Relaxed point defects in Rb2Sn2O3 (R-3m)

Each is one defect in a periodic cell, named by the atoms that it adds and removes. Nearby atoms may have rearranged, and its site needn't be the most stable one. Unless it was free, the lattice is the bulk crystal's, which may come from another functional.

O in place of one Sn atom (O25Rb16Sn15, charge -4), loosely relaxed in r2SCAN:
56
Lattice="-6.1112 -10.5848 0 -12.2223 0 0 -6.1112 -3.5283 -10.086" pbc="T T T"
O -16.866 -6.17 -10.07
Rb -18.439 -14.043 -10.047
O -16.813 -11.449 -9.953
Rb -21.38 -8.94 -10.041
O -18.366 -8.788 -10.021
Rb -15.314 -8.84 -9.955
O -12.32 -8.897 -9.877
O -13.835 -6.19 -9.876
Sn -15.28 -12.439 -9.055
Sn -21.609 -12.465 -8.956
Sn -18.399 -7.026 -9.001
Sn -12.189 -7.044 -8.983
O -23.114 -13.351 -7.972
Rb -18.537 -10.68 -7.67
Rb -12.274 -10.827 -7.516
Rb -15.453 -5.187 -7.489
Rb -6.668 -3.869 -6.537
Sn -15.449 -8.885 -6.078
Sn -9.235 -8.813 -6.122
Sn -12.202 -3.626 -6.089
Rb -3.486 -2.003 -5.347
O -18.233 -12.325 -5.243
O -13.889 -9.783 -5.157
O -10.809 -9.732 -5.205
O -7.744 -9.793 -5.075
O -15.155 -7.121 -5.124
Rb -12.27 -7.111 -5.124
O -13.837 -4.323 -5.081
O -9.292 -7.21 -4.883
Rb -6.291 -6.961 -4.908
O -16.806 -4.683 -4.87
Rb -9.124 -1.981 -4.901
O -12.38 -12.262 -4.814
O -16.934 -9.584 -4.837
O -10.903 -4.471 -4.787
O -7.913 -4.56 -4.345
Sn -18.46 -10.69 -4.043
Sn -12.324 -10.494 -3.988
Sn -15.229 -5.398 -3.962
Sn -9.468 -5.505 -3.691
Rb -6.064 -3.534 -2.704
Rb -9.257 -8.942 -2.557
Rb -15.262 -8.804 -2.488
Rb -12.338 -3.54 -2.494
Sn -12.135 -7.004 -1.127
Sn -3.109 -1.816 -1.057
Sn -6.169 -7.002 -1.045
Sn -9.156 -1.843 -1.018
O -13.684 -7.911 -0.317
Rb -18.323 -10.584 -0.167
O -15.261 -10.585 -0.183
O -16.81 -7.914 -0.173
O -4.691 -2.74 -0.175
O -9.305 -10.577 -0.143
O -7.686 -8.014 -0.08
O -1.559 -2.648 -0.019

O in place of one Sn atom (O25Rb16Sn15, charge -1, atomic moments summing to 0.8 μB), loosely relaxed in r2SCAN:
56
Lattice="-6.1112 -10.5848 0 -12.2223 0 0 -6.1112 -3.5283 -10.086" pbc="T T T"
O -19.847 -11.451 -10.062
Rb -12.221 -3.539 -10.082
Rb -6.104 -3.519 -10.015
O -16.74 -6.177 -9.89
O -10.603 -6.156 -9.857
Sn -15.299 -12.332 -9.092
Sn -18.353 -7.136 -9.08
Sn -12.267 -7.069 -9.079
Sn -21.383 -12.351 -9.043
Rb -18.329 -10.617 -7.561
Rb -12.23 -10.447 -7.628
Rb -9.005 -5.214 -7.492
Rb -15.444 -5.239 -7.385
Sn -12.301 -3.523 -6.17
Sn -15.335 -8.941 -6.122
Sn -9.15 -8.938 -6.142
O -12.226 -12.567 -5.999
Rb -12.268 -7.113 -5.294
O -9.254 -7.094 -5.311
O -10.686 -4.395 -5.316
Rb -3.369 -2.018 -5.161
O -18.444 -12.364 -5.108
O -13.727 -9.749 -5.14
O -15.201 -7.183 -5.131
Rb -6.182 -6.76 -5.067
Rb -8.841 -2.064 -5.121
O -16.792 -9.794 -4.984
O -10.697 -9.701 -5.024
O -7.615 -9.635 -4.991
O -13.633 -4.539 -5.017
O -16.6 -4.612 -4.725
O -6.091 -1.747 -4.568
O -7.887 -4.644 -4.308
Sn -18.363 -10.648 -4.006
Sn -9.573 -5.53 -3.975
Sn -12.247 -10.364 -3.906
Sn -15.087 -5.511 -3.906
Rb -6.017 -3.674 -2.658
Rb -9.11 -8.88 -2.564
Rb -12.268 -3.477 -2.596
Rb -15.344 -8.9 -2.548
Sn -12.25 -7.095 -1.138
Sn -6.094 -7.076 -1.09
Sn -9.208 -1.782 -1.028
Sn -3.086 -1.797 -1.021
O -12.191 -5.271 -0.196
O -9.122 -10.569 -0.063
O -10.682 -7.922 -0.099
Rb -9.149 -5.29 -0.117
O -6.063 -5.284 -0.092
O -13.674 -2.585 -0.052
O -7.565 -2.603 -0.139
O -15.276 -10.584 -0.012
O -16.805 -7.947 -0.006
O -7.63 -7.916 -0.006
Rb -15.279 -5.303 -0.001

O in place of one Sn atom (O25Rb16Sn15, charge -3, atomic moments summing to 0.7 μB), loosely relaxed in r2SCAN:
56
Lattice="-6.1112 -10.5848 0 -12.2223 0 0 -6.1112 -3.5283 -10.086" pbc="T T T"
Rb -9.216 -8.854 -10.055
Rb -12.279 -3.555 -10.068
O -16.857 -11.472 -9.951
O -18.385 -8.824 -10.011
O -16.877 -6.159 -10.015
Rb -15.332 -8.852 -9.942
O -12.317 -8.903 -9.895
O -13.84 -6.187 -9.896
Sn -21.559 -12.447 -9.178
Sn -15.306 -12.447 -9.027
Sn -18.437 -7.04 -8.997
Sn -12.199 -7.049 -8.996
O -22.906 -13.23 -7.935
Rb -18.468 -10.641 -7.557
Rb -12.257 -10.783 -7.508
Rb -15.418 -5.201 -7.482
Rb -6.57 -3.805 -6.537
Sn -15.435 -8.886 -6.096
Sn -9.228 -8.812 -6.099
Sn -12.22 -3.603 -6.085
Rb -3.429 -1.966 -5.31
O -18.251 -12.335 -5.169
O -10.809 -9.735 -5.212
O -13.886 -9.77 -5.138
O -7.747 -9.809 -5.054
O -15.171 -7.116 -5.142
Rb -12.277 -7.109 -5.127
O -13.842 -4.333 -5.089
O -16.936 -9.595 -4.875
Rb -6.293 -6.954 -4.935
O -16.803 -4.667 -4.881
Rb -9.126 -1.981 -4.921
O -12.37 -12.258 -4.827
O -9.304 -7.233 -4.84
O -10.921 -4.487 -4.817
O -7.924 -4.577 -4.421
Sn -18.449 -10.669 -4.006
Sn -12.312 -10.496 -3.99
Sn -15.236 -5.396 -3.973
Sn -9.48 -5.493 -3.72
Rb -6.086 -3.544 -2.73
Rb -15.257 -8.796 -2.593
Rb -9.266 -8.946 -2.538
Rb -12.348 -3.548 -2.512
Sn -6.221 -7.004 -1.059
Sn -3.116 -1.808 -1.071
Sn -12.225 -7.057 -1.023
Sn -9.185 -1.896 -1.033
O -15.247 -10.582 -0.282
O -16.792 -7.902 -0.261
O -4.696 -2.741 -0.184
Rb -18.341 -10.593 -0.128
O -9.285 -10.585 -0.113
O -13.785 -7.964 -0.052
O -13.781 -2.668 -0.063
O -7.679 -8.027 -0.018

Rb in place of one O atom (O23Rb17Sn16, charge +1, atomic moments summing to 1.1 μB), loosely relaxed in r2SCAN:
56
Lattice="-6.1112 -10.5848 0 -12.2223 0 0 -6.1112 -3.5283 -10.086" pbc="T T T"
O -16.819 -11.476 -10.058
O -12.228 -8.821 -10.085
O -22.898 -11.596 -9.982
O -19.883 -11.606 -9.96
O -13.746 -11.481 -10.032
Rb -15.287 -3.545 -9.992
Rb -15.286 -9.022 -9.907
Sn -18.297 -7.02 -9.094
Sn -12.28 -7.018 -9.095
Sn -15.294 -12.368 -9.005
Sn -21.399 -11.4 -8.54
Rb -18.213 -10.534 -7.49
Rb -12.359 -10.537 -7.485
Rb -9.181 -5.332 -7.516
Rb -15.295 -5.539 -7.414
Sn -9.172 -8.786 -6.139
Sn -12.21 -3.535 -6.096
Sn -6.151 -3.543 -6.084
Sn -15.29 -8.863 -6.036
O -19.857 -9.718 -5.123
O -10.698 -9.722 -5.103
O -16.818 -4.457 -5.091
O -13.772 -4.443 -5.107
Rb -9.176 -1.777 -5.076
O -16.803 -9.706 -4.954
O -13.753 -9.694 -4.982
O -15.284 -7.078 -5.008
Rb -12.194 -7.067 -5.031
O -9.168 -7.063 -5.019
Rb -6.158 -7.067 -5.021
O -10.716 -4.406 -4.982
O -7.649 -4.398 -4.958
O -12.237 -1.773 -5.043
O -6.111 -1.772 -5.043
Rb -3.068 -1.77 -5.011
Sn -18.386 -10.598 -3.985
Sn -12.194 -10.594 -3.987
Sn -15.286 -5.277 -4.014
Sn -9.188 -5.32 -3.933
Rb -9.174 -8.788 -2.556
Rb -15.281 -8.669 -2.612
Rb -12.352 -3.586 -2.588
Rb -5.997 -3.586 -2.587
Sn -9.176 -2.629 -1.533
Sn -3.061 -1.749 -1.075
Sn -12.286 -7.103 -0.981
Sn -6.069 -7.102 -0.976
Rb -3.066 -5.073 -0.197
O -10.695 -2.514 -0.106
O -7.68 -2.527 -0.082
Rb -12.038 -10.588 -0.026
O -9.177 -10.583 -0.004
Rb -6.313 -10.584 -0.006
O -12.238 -5.293 -0.004
O -4.609 -2.629 -0.039
O -1.534 -2.632 -0.015

Rb in place of one O atom (O23Rb17Sn16, charge +3), loosely relaxed in r2SCAN:
56
Lattice="-6.1112 -10.5848 0 -12.2223 0 0 -6.1112 -3.5283 -10.086" pbc="T T T"
O -16.822 -11.47 -10.059
O -18.336 -8.817 -10.084
O -12.231 -8.816 -10.076
O -13.753 -11.468 -10.039
Rb -15.286 -3.543 -10.01
O -19.916 -11.489 -9.767
O -10.66 -11.499 -9.755
Rb -15.285 -9.021 -9.83
Sn -18.271 -7.008 -9.14
Sn -12.306 -6.999 -9.149
Sn -15.293 -12.372 -9.007
Sn -21.392 -11.376 -8.392
Rb -9.177 -5.345 -7.579
Rb -18.134 -10.508 -7.446
Rb -12.434 -10.511 -7.438
Rb -15.29 -5.591 -7.411
Sn -12.238 -3.515 -6.131
Sn -6.121 -3.515 -6.132
Sn -15.281 -8.879 -5.996
Sn -9.18 -8.865 -6.036
Rb -15.287 -12.355 -5.207
O -16.804 -4.454 -5.158
O -19.846 -9.711 -5.056
O -13.778 -4.446 -5.149
O -7.635 -4.418 -5.057
O -10.721 -9.708 -5.027
O -15.285 -7.081 -5.004
Rb -12.222 -7.068 -5.028
O -9.176 -7.063 -5.041
Rb -6.133 -7.072 -5.024
O -10.726 -4.415 -5.045
O -12.239 -1.773 -5.047
O -6.113 -1.773 -5.043
O -16.794 -9.706 -4.904
O -13.774 -9.704 -4.894
Rb -3.068 -1.787 -4.878
Sn -15.292 -5.265 -4.047
Sn -9.178 -5.258 -4.047
Sn -18.356 -10.624 -3.949
Sn -12.219 -10.627 -3.937
Rb -15.283 -8.594 -2.61
Rb -12.422 -3.611 -2.632
Rb -5.936 -3.613 -2.635
Rb -9.176 -8.766 -2.505
Sn -9.187 -2.715 -1.676
Sn -3.059 -1.746 -1.081
Sn -12.305 -7.1 -0.934
Sn -6.044 -7.104 -0.918
O -10.662 -2.601 -0.299
O -7.7 -2.609 -0.309
Rb -3.066 -5.082 -0.237
Rb -12.005 -10.581 -0.011
O -9.173 -10.581 -0.011
Rb -6.34 -10.578 -0.014
O -4.606 -2.635 -0.042
O -1.532 -2.64 -0.018

Rb in place of one O atom (O23Rb17Sn16, charge -1), loosely relaxed in r2SCAN:
56
Lattice="-6.1112 -10.5848 0 -12.2223 0 0 -6.1112 -3.5283 -10.086" pbc="T T T"
O -19.898 -11.576 -10.066
O -16.842 -11.457 -10.074
O -12.25 -8.828 -10.068
O -10.755 -6.156 -10.076
Rb -15.29 -8.952 -10.049
O -13.831 -6.071 -10.042
O -22.934 -11.614 -9.927
Rb -15.488 -3.573 -9.873
Sn -18.276 -6.968 -9.129
Sn -15.319 -12.34 -9.036
Sn -12.306 -7.034 -9.037
Sn -21.336 -11.46 -8.482
Rb -12.298 -10.597 -7.518
Rb -18.228 -10.517 -7.543
Rb -9.178 -5.304 -7.483
Rb -15.249 -5.498 -7.347
Sn -9.148 -8.748 -6.222
Sn -15.264 -8.842 -6.061
Sn -12.199 -3.555 -6.082
Sn -6.1 -3.573 -6.058
O -19.852 -9.728 -5.176
O -10.675 -9.743 -5.198
Rb -9.151 -1.798 -5.057
O -16.804 -9.705 -5.032
O -13.731 -9.713 -5.039
O -15.256 -7.093 -4.962
Rb -12.141 -7.077 -5.017
O -9.161 -7.073 -4.982
Rb -6.165 -7.067 -5.023
O -16.801 -4.478 -4.993
O -13.726 -4.473 -5.023
O -10.672 -4.398 -4.98
O -7.621 -4.432 -4.951
Rb -15.263 -1.763 -5.024
O -12.216 -1.781 -5.034
O -6.098 -1.798 -5.01
Sn -18.375 -10.577 -4.025
Sn -12.161 -10.579 -4.016
Sn -15.255 -5.303 -3.937
Sn -9.178 -5.324 -3.859
Rb -15.254 -8.779 -2.584
Rb -9.181 -8.802 -2.601
Rb -12.262 -3.56 -2.571
Rb -6.032 -3.6 -2.547
Sn -9.098 -2.493 -1.597
Sn -3.128 -1.765 -1.067
Sn -12.295 -7.074 -1.027
Sn -6.03 -7.11 -0.971
O -10.739 -2.474 -0.193
Rb -6.403 -10.578 -0.091
Rb -3.069 -5.096 -0.087
Rb -12.179 -10.572 -0.027
O -9.248 -10.576 -0.019
O -7.662 -7.96 -0.024
O -12.247 -5.269 -0.01
O -1.564 -2.612 -0.026

Rb in place of one O atom (O23Rb17Sn16, charge +2, atomic moments summing to 0.5 μB), loosely relaxed in r2SCAN:
56
Lattice="-6.1112 -10.5848 0 -12.2223 0 0 -6.1112 -3.5283 -10.086" pbc="T T T"
O -13.746 -11.465 -10.067
O -13.804 -5.976 -10.066
Rb -15.284 -8.98 -9.972
O -19.917 -11.339 -9.715
O -10.654 -11.347 -9.67
Rb -15.322 -3.482 -9.588
Sn -15.298 -12.372 -9.054
Sn -18.306 -6.991 -9.117
Sn -12.264 -6.998 -9.093
Sn -21.375 -11.284 -8.301
Rb -9.176 -5.272 -7.637
Rb -12.48 -10.555 -7.459
Rb -18.078 -10.535 -7.485
Rb -15.293 -5.745 -7.374
Sn -9.18 -8.931 -6.164
Sn -12.255 -3.567 -6.161
Sn -6.113 -3.568 -6.137
Sn -15.28 -8.905 -5.962
O -9.158 -7.08 -5.385
O -19.84 -9.726 -5.152
O -10.708 -9.722 -5.093
O -16.809 -4.499 -5.122
O -13.774 -4.489 -5.124
O -10.719 -4.438 -5.105
O -7.64 -4.442 -5.069
O -12.246 -1.811 -5.093
Rb -9.177 -1.842 -5.074
O -6.1 -1.81 -5.064
Rb -12.216 -7.102 -5.036
Rb -6.137 -7.106 -5.033
O -16.797 -9.755 -4.898
O -13.761 -9.746 -4.901
O -15.281 -7.136 -4.92
Rb -3.068 -1.845 -4.88
Sn -9.192 -5.398 -4.126
Sn -18.396 -10.663 -4.003
Sn -12.182 -10.658 -3.975
Sn -15.287 -5.298 -4.005
Rb -9.173 -8.776 -2.57
Rb -12.291 -3.612 -2.626
Rb -6.049 -3.629 -2.613
Rb -15.284 -8.739 -2.534
Sn -9.159 -2.483 -1.455
Sn -3.072 -1.752 -1.119
Sn -12.317 -7.065 -0.94
Sn -6.021 -7.075 -0.904
Rb -3.064 -5.08 -0.279
Rb -12.06 -10.582 -0.109
Rb -6.326 -10.58 -0.128
O -9.189 -10.55 -0.11
O -12.157 -5.221 -0.091
O -6.196 -5.227 -0.07
O -4.614 -2.616 -0.063
O -10.712 -7.929 -0.009
O -1.536 -2.612 -0.047
O -10.683 -2.422 -0.038

Rb in place of one Sn atom (O24Rb17Sn15, charge -1), loosely relaxed in r2SCAN:
56
Lattice="-6.1112 -10.5848 0 -12.2223 0 0 -6.1112 -3.5283 -10.086" pbc="T T T"
O -13.732 -11.482 -10.057
O -12.221 -8.826 -10.079
O -13.757 -6.168 -10.069
O -10.689 -6.171 -10.073
O -7.64 -6.155 -10.057
O -9.148 -3.537 -10.07
O -19.869 -11.482 -10.025
O -16.796 -11.472 -10.03
O -10.715 -11.48 -10.05
O -18.325 -8.81 -10.028
O -16.812 -6.149 -10.036
O -15.305 -3.538 -10.038
Sn -12.224 -7.058 -9.055
Sn -21.411 -12.355 -9
Sn -15.258 -12.365 -9.013
Sn -18.344 -7.039 -9.002
Rb -18.33 -10.592 -7.512
Rb -12.228 -10.483 -7.482
Rb -15.189 -5.349 -7.478
Rb -9.26 -5.346 -7.483
Rb -6.103 -3.535 -6.735
Sn -15.293 -8.837 -6.094
Sn -9.151 -8.837 -6.096
Sn -12.22 -3.516 -6.094
O -15.232 -7.099 -5.052
O -12.222 -12.158 -4.977
O -16.809 -9.707 -5.02
O -7.638 -9.708 -5.021
O -13.761 -9.647 -5.043
O -10.686 -9.642 -5.041
Rb -12.222 -7.063 -4.987
O -9.221 -7.102 -5.048
Rb -6.113 -6.929 -5.011
O -16.639 -4.51 -4.964
O -7.809 -4.509 -4.985
O -13.695 -4.434 -5.046
O -10.756 -4.44 -5.042
O -12.222 -1.766 -5.024
Rb -9.05 -1.837 -5.008
Rb -3.164 -1.832 -5.007
Sn -18.335 -10.589 -3.994
Sn -12.223 -10.492 -3.939
Sn -15.19 -5.35 -3.938
Sn -9.248 -5.346 -3.943
Rb -6.115 -3.534 -2.867
Rb -15.253 -8.814 -2.541
Rb -9.191 -8.806 -2.543
Rb -12.216 -3.557 -2.539
Sn -12.226 -7.057 -0.99
Sn -6.11 -7.053 -1.036
Sn -9.168 -1.766 -1.024
Sn -3.062 -1.771 -1.04
Rb -18.335 -10.59 -0.222
Rb -9.165 -5.292 -0.012
Rb -3.061 -5.292 -0.008
Rb -6.114 -0.003 -0.009

Sn in place of one O atom (O23Rb16Sn17, charge +2), loosely relaxed in r2SCAN:
56
Lattice="-6.1112 -10.5848 0 -12.2223 0 0 -6.1112 -3.5283 -10.086" pbc="T T T"
Rb -18.144 -13.96 -10.079
Rb -12.38 -13.969 -10.084
O -16.796 -11.383 -10.069
O -13.734 -11.394 -10.061
O -12.288 -8.703 -10.075
Rb -9.162 -8.673 -10.064
O -10.717 -6.09 -10.057
O -7.613 -6.096 -10.057
O -19.845 -11.41 -9.953
O -10.677 -11.408 -9.955
Rb -15.265 -8.93 -9.815
Sn -18.239 -6.912 -9.093
Sn -12.321 -6.911 -9.108
Sn -15.27 -12.307 -9.048
Sn -21.374 -11.994 -8.758
Rb -9.165 -5.241 -7.563
Rb -18.247 -10.529 -7.477
Rb -12.301 -10.543 -7.476
Rb -15.306 -5.453 -7.274
Sn -9.159 -8.953 -6.135
Sn -12.224 -3.556 -6.07
Sn -15.288 -8.843 -5.998
Sn -6.148 -3.555 -6.039
Rb -15.286 -12.35 -5.261
O -9.165 -7.074 -5.336
O -16.806 -9.724 -4.96
O -13.75 -9.716 -4.983
O -10.704 -9.714 -5.022
O -7.631 -9.703 -4.993
Rb -12.21 -7.092 -5.046
Rb -6.14 -7.094 -5.014
O -16.81 -4.447 -5.028
O -13.775 -4.443 -5.034
O -10.707 -4.412 -4.976
O -12.235 -1.781 -5.044
O -6.113 -1.784 -5.001
Rb -3.068 -1.785 -4.965
O -15.286 -7.076 -4.94
O -7.644 -4.407 -4.911
Sn -9.194 -5.443 -4.045
Sn -18.343 -10.628 -3.944
Sn -12.22 -10.604 -3.946
Sn -15.291 -5.292 -3.931
Rb -9.157 -8.79 -2.557
Rb -12.463 -3.579 -2.601
Rb -5.9 -3.555 -2.58
Rb -15.274 -8.629 -2.545
Sn -9.206 -2.811 -1.901
Sn -3.05 -1.723 -1.056
Sn -12.224 -6.972 -1.003
Sn -6.082 -6.981 -0.994
O -7.783 -2.46 -0.264
Sn -9.131 -0.725 -0.304
O -10.555 -2.409 -0.221
O -9.157 -10.51 -0.073
O -12.134 -5.159 -0.006

Sn in place of one O atom (O23Rb16Sn17, charge -2), loosely relaxed in r2SCAN:
56
Lattice="-6.1112 -10.5848 0 -12.2223 0 0 -6.1112 -3.5283 -10.086" pbc="T T T"
Rb -12.222 -13.931 -10.083
O -16.811 -6.353 -10.076
O -15.264 -13.99 -10.041
O -18.475 -8.777 -9.921
O -12.108 -8.768 -9.892
Sn -21.331 -11.353 -9.172
Sn -12.268 -6.893 -9.066
Sn -15.294 -12.205 -9.032
Sn -18.438 -6.954 -9.005
Sn -15.12 -3.329 -8.425
Rb -12.173 -10.659 -7.612
Rb -18.346 -10.65 -7.592
Rb -9.205 -5.229 -7.509
Rb -15.501 -6.152 -7.343
Sn -9.177 -8.758 -6.178
Sn -6.105 -3.681 -6.168
Sn -12.241 -3.673 -6.137
Sn -15.259 -9.054 -5.971
O -19.888 -9.768 -5.199
O -10.708 -9.753 -5.196
Rb -15.277 -1.881 -5.245
O -16.865 -4.682 -5.092
O -12.328 -1.879 -5.052
O -5.997 -1.9 -5.09
O -13.756 -9.962 -4.969
O -16.844 -9.898 -5.021
Rb -6.17 -7.15 -4.969
Rb -12.189 -7.122 -5.003
O -13.707 -4.623 -5.02
O -7.646 -4.479 -4.984
Rb -9.18 -1.928 -4.973
O -9.163 -7.139 -4.868
O -10.696 -4.5 -4.912
O -15.249 -7.305 -4.826
Sn -18.466 -10.693 -4.04
Sn -12.101 -10.727 -4.045
Sn -15.286 -5.395 -3.983
Sn -9.146 -5.342 -3.869
Rb -6.135 -3.505 -2.594
Rb -15.349 -9.014 -2.51
Rb -9.162 -8.779 -2.536
Rb -12.137 -3.459 -2.54
Sn -12.114 -6.791 -1.174
Sn -6.21 -6.817 -1.12
Sn -3.07 -1.586 -1.074
Sn -9.19 -1.562 -0.697
O -13.768 -7.767 -0.638
O -16.85 -7.846 -0.444
Rb -3.097 -4.937 -0.286
O -7.651 -2.877 -0.27
Rb -12.164 -10.37 -0.161
O -4.621 -2.478 -0.053
O -1.519 -2.502 -0.097
O -10.727 -7.843 -0.014
O -7.645 -7.833 -0.007
Rb -9.181 -5.243 -0.006

Sn in place of one O atom (O23Rb16Sn17, charge +1, atomic moments summing to 0.6 μB), loosely relaxed in r2SCAN:
56
Lattice="-6.1112 -10.5848 0 -12.2223 0 0 -6.1112 -3.5283 -10.086" pbc="T T T"
O -19.895 -6.248 -10.079
O -9.031 -3.548 -10.055
O -13.649 -11.481 -10.031
Rb -9.21 -8.799 -10.041
O -10.726 -6.113 -10.019
O -16.733 -11.504 -9.93
Rb -15.259 -9.098 -9.766
O -16.863 -6.139 -9.827
O -19.803 -11.212 -9.743
Rb -11.833 -3.457 -9.516
Sn -12.362 -6.951 -9.16
Sn -21.338 -12.385 -9.15
Sn -15.122 -12.398 -8.959
Sn -18.42 -7.191 -9
Rb -12.161 -10.559 -7.552
Rb -15.31 -5.229 -7.611
Rb -9.135 -5.321 -7.532
Rb -18.29 -10.581 -7.419
Sn -9.165 -8.861 -6.109
Sn -15.279 -8.843 -6.059
Sn -6.219 -3.47 -6.131
Sn -12.137 -3.502 -5.949
O -15.36 -6.963 -5.23
O -9.242 -7.037 -5.223
O -12.327 -12.294 -5.072
Rb -9.198 -12.304 -5.087
O -10.726 -9.69 -5.07
Rb -12.239 -7.034 -5.056
Rb -6.166 -7.022 -5.105
O -13.818 -4.347 -5.14
O -4.645 -4.326 -5.132
O -7.656 -9.655 -4.963
O -16.823 -9.634 -4.957
O -7.707 -4.368 -5.027
O -13.77 -9.568 -4.872
O -12.254 -1.732 -4.924
Rb -9.199 -1.733 -4.932
O -10.769 -4.424 -4.736
Sn -15.355 -5.226 -4.122
Sn -12.228 -10.562 -3.964
Sn -18.353 -10.534 -3.901
Sn -9.142 -5.403 -3.944
Rb -15.428 -8.303 -2.7
Rb -6.07 -3.505 -2.612
Rb -9.184 -8.839 -2.496
Rb -12.595 -3.683 -2.545
Sn -9.566 -2.853 -1.373
Sn -14.425 -10.973 -1.229
Sn -6.114 -7.026 -1.071
Sn -3.053 -1.771 -1.029
Sn -12.181 -7.157 -0.948
O -7.723 -2.322 -0.288
O -12.057 -5.271 -0.155
O -16.719 -7.855 -0.063
O -6.183 -5.198 -0.075
Rb -12.157 -0.069 -0.03

Sn in place of one O atom (O23Rb16Sn17, charge -1, atomic moments summing to 0.6 μB), loosely relaxed in r2SCAN:
56
Lattice="-6.1112 -10.5848 0 -12.2223 0 0 -6.1112 -3.5283 -10.086" pbc="T T T"
O -15.259 -13.992 -10.056
O -16.814 -6.304 -10.057
O -18.475 -8.774 -9.997
O -12.103 -8.768 -9.91
Sn -21.439 -11.331 -9.12
Sn -12.259 -6.904 -9.067
Sn -15.29 -12.213 -9.033
Sn -18.457 -6.974 -9.034
Sn -15.018 -3.359 -8.458
Rb -18.349 -10.631 -7.587
Rb -12.248 -10.598 -7.58
Rb -9.207 -5.227 -7.535
Rb -15.542 -6.147 -7.346
Sn -9.17 -8.761 -6.159
Sn -12.251 -3.664 -6.135
Sn -6.076 -3.664 -6.149
Sn -15.253 -9.049 -5.961
O -19.883 -9.775 -5.179
O -10.71 -9.751 -5.19
Rb -15.27 -1.872 -5.197
O -16.837 -4.664 -5.096
O -7.639 -4.463 -5.059
O -12.316 -1.873 -5.063
O -5.998 -1.893 -5.081
O -16.839 -9.879 -5.003
Rb -6.163 -7.155 -4.966
Rb -12.189 -7.12 -5.021
O -13.696 -4.605 -4.996
O -10.695 -4.488 -4.975
Rb -9.186 -1.908 -4.978
O -13.756 -9.952 -4.943
O -9.161 -7.126 -4.868
O -15.238 -7.293 -4.834
Sn -18.452 -10.697 -4.029
Sn -12.097 -10.718 -4.028
Sn -15.273 -5.398 -3.974
Sn -9.146 -5.314 -3.922
Rb -6.13 -3.512 -2.584
Rb -15.305 -8.981 -2.494
Rb -9.161 -8.784 -2.545
Rb -12.155 -3.483 -2.547
Sn -12.167 -6.874 -1.149
Sn -6.218 -6.824 -1.121
Sn -3.073 -1.586 -1.095
Sn -9.188 -1.594 -0.755
O -16.872 -7.888 -0.434
O -13.759 -7.874 -0.431
Rb -3.101 -4.911 -0.322
O -7.649 -2.857 -0.261
Rb -12.126 -10.42 -0.146
O -4.617 -2.482 -0.054
O -1.522 -2.498 -0.11
Rb -6.114 -10.418 -0.02
O -10.722 -7.851 -0.018
O -7.647 -7.828 -0.006
Rb -9.198 -5.248 -0.033

Sn in place of one Rb atom (O24Rb15Sn17, charge +1), loosely relaxed in r2SCAN:
56
Lattice="-6.1112 -10.5848 0 -12.2223 0 0 -6.1112 -3.5283 -10.086" pbc="T T T"
O -16.806 -11.474 -10.078
Rb -15.336 -8.819 -10.08
O -13.777 -6.094 -9.876
O -10.655 -6.111 -9.857
Sn -12.228 -7.292 -9.343
Sn -21.434 -12.333 -9.1
Sn -15.239 -12.333 -9.087
Sn -18.337 -7.07 -9.038
Rb -18.338 -10.617 -7.577
Rb -12.218 -10.621 -7.601
Rb -15.27 -5.287 -7.577
Rb -9.172 -5.283 -7.567
Sn -15.288 -8.82 -6.103
Sn -9.141 -8.815 -6.095
Sn -12.217 -3.549 -6.06
Sn -6.106 -3.684 -5.838
O -12.228 -12.318 -5.308
Rb -12.216 -7.091 -5.161
O -16.805 -9.719 -5.054
Rb -18.331 -7.137 -5.062
O -15.383 -6.983 -5.124
O -9.076 -6.983 -5.106
O -10.701 -9.653 -5.049
O -7.648 -9.714 -5.016
O -13.749 -9.645 -5.012
O -13.829 -4.386 -5.048
O -10.615 -4.378 -5.025
O -12.234 -1.787 -5.034
Rb -9.171 -1.751 -4.997
Rb -3.04 -1.753 -5
O -7.467 -4.325 -4.321
O -4.749 -4.316 -4.313
Sn -12.218 -10.628 -4.051
Sn -18.327 -10.598 -3.989
Sn -15.157 -5.394 -3.849
Sn -9.284 -5.389 -3.833
Sn -6.111 -3.617 -2.692
Rb -15.229 -8.88 -2.546
Rb -9.22 -8.885 -2.541
Rb -12.228 -3.492 -2.484
Sn -6.115 -7.217 -1.288
Sn -12.221 -7.075 -1.063
O -6.11 -5.048 -1.055
Sn -9.13 -1.806 -1.035
Sn -3.096 -1.805 -1.028
O -15.362 -10.555 -0.1
O -9.105 -10.552 -0.094
O -13.756 -7.961 -0.019
O -7.633 -7.758 -0.015
O -4.595 -7.754 -0.017
Rb -15.219 -5.297 -0.004
O -12.23 -5.306 -0.012
O -13.734 -2.629 -0.01
O -10.7 -2.645 0
Rb -12.228 -0.039 0
Rb -6.114 -0.027 -0.011
